Relaxed surfaces of TbIrGa3 (Pnma)

Miller indices refer to the conventional cell with roughly a = 8.3 Å, b = 4.1 Å, c = 10.6 Å. A slab's termination, or an adsorbate's site, needn't be the most stable one. Unless it was free, the lattice is the bulk crystal's, which may come from another functional.

A (101) slab with H added as an adsorbate (48 Ga, 1 H, 16 Ir and 16 Tb atoms), relaxed in r2SCAN with the first 56 atoms held:
81
Lattice="8.4525 0 0 0 13.4729 0 0 0 27.6144" pbc="T T F"
Ga 3.17 2.514 6.428
Ga 7.396 2.514 6.428
Ga 3.17 9.608 6.393
Ga 7.396 9.608 6.393
Tb 3.17 6.923 7.465
Tb 7.396 6.923 7.465
Ir 1.057 2.325 7.595
Ir 5.283 2.325 7.595
Tb 3.17 13.276 7.787
Tb 7.396 13.276 7.787
Ga 1.057 4.614 8.158
Ga 5.283 4.614 8.158
Ga 1.057 8.885 8.211
Ga 5.283 8.885 8.211
Ir 3.17 10.238 8.793
Ir 7.396 10.238 8.793
Ga 1.057 11.532 8.825
Ga 5.283 11.532 8.825
Ga 3.17 2.71 9.154
Ga 7.396 2.71 9.154
Ga 1.057 0.679 9.529
Ga 5.283 0.679 9.529
Ir 1.057 6.64 9.468
Ir 5.283 6.64 9.468
Ga 3.17 8.029 10.227
Ga 7.396 8.029 10.227
Ga 3.17 5.246 10.333
Ga 7.396 5.246 10.333
Ga 3.17 11.878 10.75
Ga 7.396 11.878 10.75
Ir 3.17 0.909 10.96
Ir 7.396 0.909 10.96
Tb 1.057 3.291 11.187
Tb 5.283 3.291 11.187
Tb 1.057 9.692 11.39
Tb 5.283 9.692 11.39
Ga 1.057 6.364 11.936
Ga 5.283 6.364 11.936
Ga 1.057 0.009 12.127
Ga 5.283 0.009 12.127
Ga 3.17 8.336 12.987
Ga 7.396 8.336 12.987
Ga 3.17 1.98 13.179
Ga 7.396 1.98 13.179
Tb 3.17 12.126 13.725
Tb 7.396 12.126 13.725
Tb 3.17 5.053 13.927
Tb 7.396 5.053 13.927
Ir 1.057 7.436 14.154
Ir 5.283 7.436 14.154
Ga 1.057 9.939 14.364
Ga 5.283 9.939 14.364
Ga 1.057 3.099 14.781
Ga 5.283 3.099 14.781
Ga 1.057 0.315 14.888
Ga 5.283 0.315 14.888
Ga 7.389 7.627 15.584
Ga 3.182 7.658 15.62
Ir 3.169 1.692 15.686
Ir 7.398 1.731 15.654
Ga 1.063 5.64 15.962
Ga 5.281 5.639 15.97
Ga 7.42 10.2 16.053
Ga 3.12 10.247 16.317
Ir 5.256 11.575 16.315
Ir 1.056 11.658 16.407
Ga 7.359 12.937 16.719
Ga 3.196 12.85 16.816
Ga 3.14 3.707 17.005
Ga 7.426 3.711 17.025
Tb 1.013 8.504 17.385
Tb 5.341 8.629 17.375
Ir 3.171 6.001 17.533
Ir 7.405 6.011 17.526
Tb 1.045 1.205 17.586
Tb 5.285 1.34 17.657
Ga 8.239 11.137 18.542
Ga 1.06 5.769 18.699
Ga 5.289 5.871 18.687
Ga 5.9 12.012 18.677
H 5.199 13.316 19.442

A (101) slab with H added as an adsorbate (48 Ga, 1 H, 16 Ir and 16 Tb atoms), relaxed in r2SCAN with the first 56 atoms held:
81
Lattice="8.4525 0 0 0 13.4729 0 0 0 27.6144" pbc="T T F"
Ga 3.17 2.514 6.428
Ga 7.396 2.514 6.428
Ga 3.17 9.608 6.393
Ga 7.396 9.608 6.393
Tb 3.17 6.923 7.465
Tb 7.396 6.923 7.465
Ir 1.057 2.325 7.595
Ir 5.283 2.325 7.595
Tb 3.17 13.276 7.787
Tb 7.396 13.276 7.787
Ga 1.057 4.614 8.158
Ga 5.283 4.614 8.158
Ga 1.057 8.885 8.211
Ga 5.283 8.885 8.211
Ir 3.17 10.238 8.793
Ir 7.396 10.238 8.793
Ga 1.057 11.532 8.825
Ga 5.283 11.532 8.825
Ga 3.17 2.71 9.154
Ga 7.396 2.71 9.154
Ga 1.057 0.679 9.529
Ga 5.283 0.679 9.529
Ir 1.057 6.64 9.468
Ir 5.283 6.64 9.468
Ga 3.17 8.029 10.227
Ga 7.396 8.029 10.227
Ga 3.17 5.246 10.333
Ga 7.396 5.246 10.333
Ga 3.17 11.878 10.75
Ga 7.396 11.878 10.75
Ir 3.17 0.909 10.96
Ir 7.396 0.909 10.96
Tb 1.057 3.291 11.187
Tb 5.283 3.291 11.187
Tb 1.057 9.692 11.39
Tb 5.283 9.692 11.39
Ga 1.057 6.364 11.936
Ga 5.283 6.364 11.936
Ga 1.057 0.009 12.127
Ga 5.283 0.009 12.127
Ga 3.17 8.336 12.987
Ga 7.396 8.336 12.987
Ga 3.17 1.98 13.179
Ga 7.396 1.98 13.179
Tb 3.17 12.126 13.725
Tb 7.396 12.126 13.725
Tb 3.17 5.053 13.927
Tb 7.396 5.053 13.927
Ir 1.057 7.436 14.154
Ir 5.283 7.436 14.154
Ga 1.057 9.939 14.364
Ga 5.283 9.939 14.364
Ga 1.057 3.099 14.781
Ga 5.283 3.099 14.781
Ga 1.057 0.315 14.888
Ga 5.283 0.315 14.888
Ir 3.17 1.701 15.632
Ga 3.17 7.64 15.613
Ga 7.396 7.644 15.589
Ir 7.396 1.697 15.671
Ga 1.058 5.627 15.958
Ga 5.282 5.627 15.958
Ga 7.396 10.222 16.184
Ga 3.17 10.22 16.29
Ir 1.094 11.631 16.294
Ir 5.246 11.631 16.294
Ga 7.396 12.924 16.794
Ga 3.17 12.834 16.883
Ga 3.17 3.687 16.998
Ga 7.396 3.673 17.035
Tb 1.021 8.517 17.397
Tb 5.318 8.517 17.397
Ir 3.17 5.986 17.525
Ir 7.396 5.985 17.513
Tb 1.146 1.223 17.639
Tb 5.193 1.223 17.639
H 3.17 0.209 18.472
Ga 0.214 11.338 18.611
Ga 6.125 11.338 18.611
Ga 1.053 5.775 18.682
Ga 5.286 5.775 18.682

A (101) slab with H added as an adsorbate (48 Ga, 1 H, 16 Ir and 16 Tb atoms), relaxed in r2SCAN with the first 56 atoms held:
81
Lattice="8.4525 0 0 0 13.4729 0 0 0 27.6144" pbc="T T F"
Ga 3.17 2.514 6.428
Ga 7.396 2.514 6.428
Ga 3.17 9.608 6.393
Ga 7.396 9.608 6.393
Tb 3.17 6.923 7.465
Tb 7.396 6.923 7.465
Ir 1.057 2.325 7.595
Ir 5.283 2.325 7.595
Tb 3.17 13.276 7.787
Tb 7.396 13.276 7.787
Ga 1.057 4.614 8.158
Ga 5.283 4.614 8.158
Ga 1.057 8.885 8.211
Ga 5.283 8.885 8.211
Ir 3.17 10.238 8.793
Ir 7.396 10.238 8.793
Ga 1.057 11.532 8.825
Ga 5.283 11.532 8.825
Ga 3.17 2.71 9.154
Ga 7.396 2.71 9.154
Ga 1.057 0.679 9.529
Ga 5.283 0.679 9.529
Ir 1.057 6.64 9.468
Ir 5.283 6.64 9.468
Ga 3.17 8.029 10.227
Ga 7.396 8.029 10.227
Ga 3.17 5.246 10.333
Ga 7.396 5.246 10.333
Ga 3.17 11.878 10.75
Ga 7.396 11.878 10.75
Ir 3.17 0.909 10.96
Ir 7.396 0.909 10.96
Tb 1.057 3.291 11.187
Tb 5.283 3.291 11.187
Tb 1.057 9.692 11.39
Tb 5.283 9.692 11.39
Ga 1.057 6.364 11.936
Ga 5.283 6.364 11.936
Ga 1.057 0.009 12.127
Ga 5.283 0.009 12.127
Ga 3.17 8.336 12.987
Ga 7.396 8.336 12.987
Ga 3.17 1.98 13.179
Ga 7.396 1.98 13.179
Tb 3.17 12.126 13.725
Tb 7.396 12.126 13.725
Tb 3.17 5.053 13.927
Tb 7.396 5.053 13.927
Ir 1.057 7.436 14.154
Ir 5.283 7.436 14.154
Ga 1.057 9.939 14.364
Ga 5.283 9.939 14.364
Ga 1.057 3.099 14.781
Ga 5.283 3.099 14.781
Ga 1.057 0.315 14.888
Ga 5.283 0.315 14.888
Ga 3.17 7.746 15.53
Ga 7.396 7.743 15.533
Ir 3.17 1.735 15.629
Ir 7.396 1.698 15.619
Ga 1.07 5.649 15.892
Ga 5.269 5.649 15.892
Ir 1.059 11.574 16.284
Ir 5.281 11.574 16.284
Ga 3.17 10.256 16.409
Ga 7.396 10.265 16.423
Ga 3.17 12.959 16.865
Ga 7.396 12.954 16.874
Ga 7.396 3.649 17.09
Ga 3.17 3.71 17.1
Ir 7.396 6.056 17.38
Ir 3.17 6.12 17.473
Tb 1.051 8.25 17.461
Tb 5.288 8.25 17.461
Tb 1.068 1.502 17.694
Tb 5.272 1.502 17.694
Ga 1.002 4.947 18.377
Ga 5.338 4.947 18.377
H 3.17 7.351 18.611
Ga 1.06 12.207 18.667
Ga 5.28 12.207 18.667

A (101) slab with S added as an adsorbate (48 Ga, 16 Ir, 1 S and 16 Tb atoms), relaxed in r2SCAN with the first 56 atoms held:
81
Lattice="8.4525 0 0 0 13.4729 0 0 0 27.6144" pbc="T T F"
Ga 3.17 2.514 6.428
Ga 7.396 2.514 6.428
Ga 3.17 9.608 6.393
Ga 7.396 9.608 6.393
Tb 3.17 6.923 7.465
Tb 7.396 6.923 7.465
Ir 1.057 2.325 7.595
Ir 5.283 2.325 7.595
Tb 3.17 13.276 7.787
Tb 7.396 13.276 7.787
Ga 1.057 4.614 8.158
Ga 5.283 4.614 8.158
Ga 1.057 8.885 8.211
Ga 5.283 8.885 8.211
Ir 3.17 10.238 8.793
Ir 7.396 10.238 8.793
Ga 1.057 11.532 8.825
Ga 5.283 11.532 8.825
Ga 3.17 2.71 9.154
Ga 7.396 2.71 9.154
Ga 1.057 0.679 9.529
Ga 5.283 0.679 9.529
Ir 1.057 6.64 9.468
Ir 5.283 6.64 9.468
Ga 3.17 8.029 10.227
Ga 7.396 8.029 10.227
Ga 3.17 5.246 10.333
Ga 7.396 5.246 10.333
Ga 3.17 11.878 10.75
Ga 7.396 11.878 10.75
Ir 3.17 0.909 10.96
Ir 7.396 0.909 10.96
Tb 1.057 3.291 11.187
Tb 5.283 3.291 11.187
Tb 1.057 9.692 11.39
Tb 5.283 9.692 11.39
Ga 1.057 6.364 11.936
Ga 5.283 6.364 11.936
Ga 1.057 0.009 12.127
Ga 5.283 0.009 12.127
Ga 3.17 8.336 12.987
Ga 7.396 8.336 12.987
Ga 3.17 1.98 13.179
Ga 7.396 1.98 13.179
Tb 3.17 12.126 13.725
Tb 7.396 12.126 13.725
Tb 3.17 5.053 13.927
Tb 7.396 5.053 13.927
Ir 1.057 7.436 14.154
Ir 5.283 7.436 14.154
Ga 1.057 9.939 14.364
Ga 5.283 9.939 14.364
Ga 1.057 3.099 14.781
Ga 5.283 3.099 14.781
Ga 1.057 0.315 14.888
Ga 5.283 0.315 14.888
Ir 3.17 1.711 15.639
Ir 7.396 1.674 15.639
Ga 3.17 7.636 15.589
Ga 7.396 7.637 15.61
Ga 1.057 5.624 15.954
Ga 5.283 5.624 15.954
Ga 3.17 10.211 16.148
Ga 7.396 10.223 16.283
Ir 1.025 11.627 16.292
Ir 5.314 11.627 16.292
Ga 3.17 12.955 16.768
Ga 7.396 12.821 16.907
Ga 3.17 3.665 17.029
Ga 7.396 3.689 16.956
Tb 1.089 8.511 17.39
Tb 5.25 8.511 17.39
Ir 3.17 5.98 17.507
Ir 7.396 5.978 17.512
Tb 0.933 1.227 17.744
Tb 5.406 1.227 17.744
Ga 1.904 11.346 18.593
Ga 4.435 11.346 18.593
Ga 1.055 5.766 18.676
Ga 5.284 5.766 18.676
S 7.396 0.324 19.238

A (101) slab with S added as an adsorbate (48 Ga, 16 Ir, 1 S and 16 Tb atoms), relaxed in r2SCAN with the first 56 atoms held:
81
Lattice="8.4525 0 0 0 13.4729 0 0 0 27.6144" pbc="T T F"
Ga 3.17 2.514 6.428
Ga 7.396 2.514 6.428
Ga 3.17 9.608 6.393
Ga 7.396 9.608 6.393
Tb 3.17 6.923 7.465
Tb 7.396 6.923 7.465
Ir 1.057 2.325 7.595
Ir 5.283 2.325 7.595
Tb 3.17 13.276 7.787
Tb 7.396 13.276 7.787
Ga 1.057 4.614 8.158
Ga 5.283 4.614 8.158
Ga 1.057 8.885 8.211
Ga 5.283 8.885 8.211
Ir 3.17 10.238 8.793
Ir 7.396 10.238 8.793
Ga 1.057 11.532 8.825
Ga 5.283 11.532 8.825
Ga 3.17 2.71 9.154
Ga 7.396 2.71 9.154
Ga 1.057 0.679 9.529
Ga 5.283 0.679 9.529
Ir 1.057 6.64 9.468
Ir 5.283 6.64 9.468
Ga 3.17 8.029 10.227
Ga 7.396 8.029 10.227
Ga 3.17 5.246 10.333
Ga 7.396 5.246 10.333
Ga 3.17 11.878 10.75
Ga 7.396 11.878 10.75
Ir 3.17 0.909 10.96
Ir 7.396 0.909 10.96
Tb 1.057 3.291 11.187
Tb 5.283 3.291 11.187
Tb 1.057 9.692 11.39
Tb 5.283 9.692 11.39
Ga 1.057 6.364 11.936
Ga 5.283 6.364 11.936
Ga 1.057 0.009 12.127
Ga 5.283 0.009 12.127
Ga 3.17 8.336 12.987
Ga 7.396 8.336 12.987
Ga 3.17 1.98 13.179
Ga 7.396 1.98 13.179
Tb 3.17 12.126 13.725
Tb 7.396 12.126 13.725
Tb 3.17 5.053 13.927
Tb 7.396 5.053 13.927
Ir 1.057 7.436 14.154
Ir 5.283 7.436 14.154
Ga 1.057 9.939 14.364
Ga 5.283 9.939 14.364
Ga 1.057 3.099 14.781
Ga 5.283 3.099 14.781
Ga 1.057 0.315 14.888
Ga 5.283 0.315 14.888
Ir 7.396 1.685 15.649
Ga 3.17 7.642 15.615
Ga 7.396 7.621 15.597
Ir 3.17 1.696 15.665
Ga 1.059 5.62 15.953
Ga 5.28 5.62 15.953
Ga 7.396 10.175 16.169
Ga 3.17 10.221 16.303
Ir 1.083 11.638 16.328
Ir 5.256 11.638 16.328
Ga 7.396 12.836 16.652
Ga 3.17 12.886 16.79
Ga 3.17 3.648 17.048
Ga 7.396 3.684 16.986
Tb 1.037 8.476 17.435
Tb 5.303 8.476 17.435
Ir 3.17 5.962 17.517
Ir 7.396 5.976 17.52
Tb 0.937 1.16 17.69
Tb 5.403 1.16 17.69
Ga 1.056 5.724 18.679
Ga 5.284 5.724 18.679
Ga 0.359 11.155 18.659
Ga 5.981 11.155 18.659
S 7.396 13.441 19.226

A (101) slab (48 Ga, 16 Ir and 16 Tb atoms), relaxed in r2SCAN with the first 56 atoms held:
80
Lattice="8.4525 0 0 0 13.4729 0 0 0 27.6144" pbc="T T F"
Ga 3.17 2.514 6.428
Ga 7.396 2.514 6.428
Ga 3.17 9.608 6.393
Ga 7.396 9.608 6.393
Tb 3.17 6.923 7.465
Tb 7.396 6.923 7.465
Ir 1.057 2.325 7.595
Ir 5.283 2.325 7.595
Tb 3.17 13.276 7.787
Tb 7.396 13.276 7.787
Ga 1.057 4.614 8.158
Ga 5.283 4.614 8.158
Ga 1.057 8.885 8.211
Ga 5.283 8.885 8.211
Ir 3.17 10.238 8.793
Ir 7.396 10.238 8.793
Ga 1.057 11.532 8.825
Ga 5.283 11.532 8.825
Ga 3.17 2.71 9.154
Ga 7.396 2.71 9.154
Ga 1.057 0.679 9.529
Ga 5.283 0.679 9.529
Ir 1.057 6.64 9.468
Ir 5.283 6.64 9.468
Ga 3.17 8.029 10.227
Ga 7.396 8.029 10.227
Ga 3.17 5.246 10.333
Ga 7.396 5.246 10.333
Ga 3.17 11.878 10.75
Ga 7.396 11.878 10.75
Ir 3.17 0.909 10.96
Ir 7.396 0.909 10.96
Tb 1.057 3.291 11.187
Tb 5.283 3.291 11.187
Tb 1.057 9.692 11.39
Tb 5.283 9.692 11.39
Ga 1.057 6.364 11.936
Ga 5.283 6.364 11.936
Ga 1.057 0.009 12.127
Ga 5.283 0.009 12.127
Ga 3.17 8.336 12.987
Ga 7.396 8.336 12.987
Ga 3.17 1.98 13.179
Ga 7.396 1.98 13.179
Tb 3.17 12.126 13.725
Tb 7.396 12.126 13.725
Tb 3.17 5.053 13.927
Tb 7.396 5.053 13.927
Ir 1.057 7.436 14.154
Ir 5.283 7.436 14.154
Ga 1.057 9.939 14.364
Ga 5.283 9.939 14.364
Ga 1.057 3.099 14.781
Ga 5.283 3.099 14.781
Ga 1.057 0.315 14.888
Ga 5.283 0.315 14.888
Ga 3.17 7.646 15.592
Ga 7.396 7.647 15.612
Ir 3.17 1.699 15.671
Ir 7.396 1.72 15.661
Ga 1.055 5.635 15.961
Ga 5.284 5.635 15.961
Ga 3.17 10.209 16.184
Ga 7.396 10.228 16.289
Ir 1.019 11.627 16.284
Ir 5.32 11.627 16.284
Ga 3.17 12.894 16.805
Ga 7.396 12.863 16.86
Ga 3.17 3.694 17.017
Ga 7.396 3.703 17.019
Tb 1.086 8.516 17.408
Tb 5.253 8.516 17.408
Ir 3.17 5.994 17.521
Ir 7.396 6 17.532
Tb 1.043 1.244 17.597
Tb 5.297 1.244 17.597
Ga 1.886 11.315 18.612
Ga 4.454 11.315 18.612
Ga 1.059 5.775 18.688
Ga 5.28 5.775 18.688

A (101) slab with S added as an adsorbate (48 Ga, 16 Ir, 1 S and 16 Tb atoms), relaxed in r2SCAN with the first 56 atoms held:
81
Lattice="8.4525 0 0 0 13.4729 0 0 0 27.6144" pbc="T T F"
Ga 3.17 2.514 6.428
Ga 7.396 2.514 6.428
Ga 3.17 9.608 6.393
Ga 7.396 9.608 6.393
Tb 3.17 6.923 7.465
Tb 7.396 6.923 7.465
Ir 1.057 2.325 7.595
Ir 5.283 2.325 7.595
Tb 3.17 13.276 7.787
Tb 7.396 13.276 7.787
Ga 1.057 4.614 8.158
Ga 5.283 4.614 8.158
Ga 1.057 8.885 8.211
Ga 5.283 8.885 8.211
Ir 3.17 10.238 8.793
Ir 7.396 10.238 8.793
Ga 1.057 11.532 8.825
Ga 5.283 11.532 8.825
Ga 3.17 2.71 9.154
Ga 7.396 2.71 9.154
Ga 1.057 0.679 9.529
Ga 5.283 0.679 9.529
Ir 1.057 6.64 9.468
Ir 5.283 6.64 9.468
Ga 3.17 8.029 10.227
Ga 7.396 8.029 10.227
Ga 3.17 5.246 10.333
Ga 7.396 5.246 10.333
Ga 3.17 11.878 10.75
Ga 7.396 11.878 10.75
Ir 3.17 0.909 10.96
Ir 7.396 0.909 10.96
Tb 1.057 3.291 11.187
Tb 5.283 3.291 11.187
Tb 1.057 9.692 11.39
Tb 5.283 9.692 11.39
Ga 1.057 6.364 11.936
Ga 5.283 6.364 11.936
Ga 1.057 0.009 12.127
Ga 5.283 0.009 12.127
Ga 3.17 8.336 12.987
Ga 7.396 8.336 12.987
Ga 3.17 1.98 13.179
Ga 7.396 1.98 13.179
Tb 3.17 12.126 13.725
Tb 7.396 12.126 13.725
Tb 3.17 5.053 13.927
Tb 7.396 5.053 13.927
Ir 1.057 7.436 14.154
Ir 5.283 7.436 14.154
Ga 1.057 9.939 14.364
Ga 5.283 9.939 14.364
Ga 1.057 3.099 14.781
Ga 5.283 3.099 14.781
Ga 1.057 0.315 14.888
Ga 5.283 0.315 14.888
Ir 3.17 1.731 15.623
Ir 7.395 1.694 15.646
Ga 3.17 7.645 15.599
Ga 7.395 7.623 15.593
Ga 1.061 5.613 15.948
Ga 5.278 5.613 15.949
Ga 7.394 10.193 16.183
Ga 3.17 10.21 16.292
Ir 1.088 11.614 16.309
Ir 5.256 11.61 16.307
Ga 3.173 12.866 16.665
Ga 7.391 12.947 16.78
Ga 7.397 3.639 17.04
Ga 3.167 3.586 17.248
Tb 1.027 8.476 17.401
Tb 5.311 8.474 17.411
Ir 3.17 5.962 17.469
Ir 7.396 5.961 17.507
Tb 1.206 1.202 17.766
Tb 5.13 1.211 17.77
Ga 0.179 11.326 18.584
Ga 6.101 11.321 18.612
Ga 1.072 5.726 18.664
Ga 5.267 5.717 18.666
S 3.167 2.08 19.346

A (101) slab (48 Ga, 16 Ir and 16 Tb atoms), relaxed in r2SCAN with the first 56 atoms held:
80
Lattice="8.4525 0 0 0 13.4729 0 0 0 27.6144" pbc="T T F"
Ga 3.17 2.514 6.428
Ga 7.396 2.514 6.428
Ga 3.17 9.608 6.393
Ga 7.396 9.608 6.393
Tb 3.17 6.923 7.465
Tb 7.396 6.923 7.465
Ir 1.057 2.325 7.595
Ir 5.283 2.325 7.595
Tb 3.17 13.276 7.787
Tb 7.396 13.276 7.787
Ga 1.057 4.614 8.158
Ga 5.283 4.614 8.158
Ga 1.057 8.885 8.211
Ga 5.283 8.885 8.211
Ir 3.17 10.238 8.793
Ir 7.396 10.238 8.793
Ga 1.057 11.532 8.825
Ga 5.283 11.532 8.825
Ga 3.17 2.71 9.154
Ga 7.396 2.71 9.154
Ga 1.057 0.679 9.529
Ga 5.283 0.679 9.529
Ir 1.057 6.64 9.468
Ir 5.283 6.64 9.468
Ga 3.17 8.029 10.227
Ga 7.396 8.029 10.227
Ga 3.17 5.246 10.333
Ga 7.396 5.246 10.333
Ga 3.17 11.878 10.75
Ga 7.396 11.878 10.75
Ir 3.17 0.909 10.96
Ir 7.396 0.909 10.96
Tb 1.057 3.291 11.187
Tb 5.283 3.291 11.187
Tb 1.057 9.692 11.39
Tb 5.283 9.692 11.39
Ga 1.057 6.364 11.936
Ga 5.283 6.364 11.936
Ga 1.057 0.009 12.127
Ga 5.283 0.009 12.127
Ga 3.17 8.336 12.987
Ga 7.396 8.336 12.987
Ga 3.17 1.98 13.179
Ga 7.396 1.98 13.179
Tb 3.17 12.126 13.725
Tb 7.396 12.126 13.725
Tb 3.17 5.053 13.927
Tb 7.396 5.053 13.927
Ir 1.057 7.436 14.154
Ir 5.283 7.436 14.154
Ga 1.057 9.939 14.364
Ga 5.283 9.939 14.364
Ga 1.057 3.099 14.781
Ga 5.283 3.099 14.781
Ga 1.057 0.315 14.888
Ga 5.283 0.315 14.888
Ir 7.399 1.739 15.645
Ga 7.386 7.616 15.584
Ga 3.18 7.68 15.628
Ir 3.172 1.679 15.684
Ga 5.278 5.635 15.971
Ga 1.063 5.657 15.959
Ga 7.456 10.209 16.029
Ga 3.076 10.301 16.347
Ir 5.283 11.514 16.254
Ir 1.031 11.724 16.472
Ga 7.269 12.967 16.731
Ga 3.044 3.711 16.985
Ga 7.515 3.717 17.009
Ga 3.274 12.843 16.991
Tb 0.999 8.526 17.408
Tb 5.35 8.682 17.365
Ir 3.165 6.007 17.525
Ir 7.403 6.014 17.525
Tb 1.056 1.112 17.606
Tb 5.258 1.543 17.655
Ga 7.845 11.104 18.478
Ga 1.058 5.785 18.703
Ga 5.283 5.894 18.675
Ga 5.487 12.288 18.705

A (101) slab (48 Ga, 16 Ir and 16 Tb atoms), relaxed in HSE06+D4 with the first 56 atoms held:
80
Lattice="8.4525 0 0 0 13.4729 0 0 0 27.6144" pbc="T T F"
Ga 3.17 2.514 6.428
Ga 7.396 2.514 6.428
Ga 3.17 9.608 6.393
Ga 7.396 9.608 6.393
Tb 3.17 6.923 7.465
Tb 7.396 6.923 7.465
Ir 1.057 2.325 7.595
Ir 5.283 2.325 7.595
Tb 3.17 13.276 7.787
Tb 7.396 13.276 7.787
Ga 1.057 4.614 8.158
Ga 5.283 4.614 8.158
Ga 1.057 8.885 8.211
Ga 5.283 8.885 8.211
Ir 3.17 10.238 8.793
Ir 7.396 10.238 8.793
Ga 1.057 11.532 8.825
Ga 5.283 11.532 8.825
Ga 3.17 2.71 9.154
Ga 7.396 2.71 9.154
Ga 1.057 0.679 9.529
Ga 5.283 0.679 9.529
Ir 1.057 6.64 9.468
Ir 5.283 6.64 9.468
Ga 3.17 8.029 10.227
Ga 7.396 8.029 10.227
Ga 3.17 5.246 10.333
Ga 7.396 5.246 10.333
Ga 3.17 11.878 10.75
Ga 7.396 11.878 10.75
Ir 3.17 0.909 10.96
Ir 7.396 0.909 10.96
Tb 1.057 3.291 11.187
Tb 5.283 3.291 11.187
Tb 1.057 9.692 11.39
Tb 5.283 9.692 11.39
Ga 1.057 6.364 11.936
Ga 5.283 6.364 11.936
Ga 1.057 0.009 12.127
Ga 5.283 0.009 12.127
Ga 3.17 8.336 12.987
Ga 7.396 8.336 12.987
Ga 3.17 1.98 13.179
Ga 7.396 1.98 13.179
Tb 3.17 12.126 13.725
Tb 7.396 12.126 13.725
Tb 3.17 5.053 13.927
Tb 7.396 5.053 13.927
Ir 1.057 7.436 14.154
Ir 5.283 7.436 14.154
Ga 1.057 9.939 14.364
Ga 5.283 9.939 14.364
Ga 1.057 3.099 14.781
Ga 5.283 3.099 14.781
Ga 1.057 0.315 14.888
Ga 5.283 0.315 14.888
Ir 7.4 1.745 15.626
Ga 7.386 7.619 15.554
Ga 3.182 7.686 15.597
Ir 3.172 1.681 15.666
Ga 5.278 5.628 15.932
Ga 1.065 5.657 15.921
Ga 7.451 10.203 15.994
Ir 5.289 11.519 16.213
Ga 3.086 10.295 16.308
Ir 1.031 11.707 16.424
Ga 7.281 12.962 16.66
Ga 3.049 3.724 16.933
Ga 3.267 12.836 16.906
Ga 7.513 3.734 16.956
Tb 5.355 8.673 17.328
Tb 1.001 8.523 17.364
Ir 3.167 6.012 17.471
Ir 7.405 6.021 17.474
Tb 1.055 1.099 17.581
Tb 5.26 1.546 17.625
Ga 7.846 11.12 18.435
Ga 1.061 5.768 18.639
Ga 5.285 5.872 18.614
Ga 5.469 12.288 18.652

A (101) slab with H added as an adsorbate (48 Ga, 1 H, 16 Ir and 16 Tb atoms), relaxed in HSE06+D4 with the first 56 atoms held:
81
Lattice="8.4525 0 0 0 13.4729 0 0 0 27.6144" pbc="T T F"
Ga 3.17 2.514 6.428
Ga 7.396 2.514 6.428
Ga 3.17 9.608 6.393
Ga 7.396 9.608 6.393
Tb 3.17 6.923 7.465
Tb 7.396 6.923 7.465
Ir 1.057 2.325 7.595
Ir 5.283 2.325 7.595
Tb 3.17 13.276 7.787
Tb 7.396 13.276 7.787
Ga 1.057 4.614 8.158
Ga 5.283 4.614 8.158
Ga 1.057 8.885 8.211
Ga 5.283 8.885 8.211
Ir 3.17 10.238 8.793
Ir 7.396 10.238 8.793
Ga 1.057 11.532 8.825
Ga 5.283 11.532 8.825
Ga 3.17 2.71 9.154
Ga 7.396 2.71 9.154
Ga 1.057 0.679 9.529
Ga 5.283 0.679 9.529
Ir 1.057 6.64 9.468
Ir 5.283 6.64 9.468
Ga 3.17 8.029 10.227
Ga 7.396 8.029 10.227
Ga 3.17 5.246 10.333
Ga 7.396 5.246 10.333
Ga 3.17 11.878 10.75
Ga 7.396 11.878 10.75
Ir 3.17 0.909 10.96
Ir 7.396 0.909 10.96
Tb 1.057 3.291 11.187
Tb 5.283 3.291 11.187
Tb 1.057 9.692 11.39
Tb 5.283 9.692 11.39
Ga 1.057 6.364 11.936
Ga 5.283 6.364 11.936
Ga 1.057 0.009 12.127
Ga 5.283 0.009 12.127
Ga 3.17 8.336 12.987
Ga 7.396 8.336 12.987
Ga 3.17 1.98 13.179
Ga 7.396 1.98 13.179
Tb 3.17 12.126 13.725
Tb 7.396 12.126 13.725
Tb 3.17 5.053 13.927
Tb 7.396 5.053 13.927
Ir 1.057 7.436 14.154
Ir 5.283 7.436 14.154
Ga 1.057 9.939 14.364
Ga 5.283 9.939 14.364
Ga 1.057 3.099 14.781
Ga 5.283 3.099 14.781
Ga 1.057 0.315 14.888
Ga 5.283 0.315 14.888
Ir 7.398 1.738 15.633
Ga 7.389 7.633 15.554
Ga 3.183 7.662 15.592
Ir 3.171 1.689 15.673
Ga 1.064 5.639 15.923
Ga 5.281 5.635 15.931
Ga 7.418 10.199 16.02
Ga 3.127 10.243 16.278
Ir 5.259 11.573 16.272
Ir 1.059 11.649 16.368
Ga 7.363 12.932 16.651
Ga 3.198 12.84 16.751
Ga 3.139 3.717 16.956
Ga 7.431 3.73 16.972
Tb 1.015 8.501 17.341
Tb 5.342 8.618 17.337
Ir 3.171 6.004 17.481
Ir 7.406 6.021 17.473
Tb 1.034 1.191 17.559
Tb 5.295 1.343 17.627
Ga 8.24 11.163 18.498
Ga 1.06 5.755 18.635
Ga 5.29 5.847 18.624
Ga 5.89 12.024 18.617
H 5.162 13.32 19.386
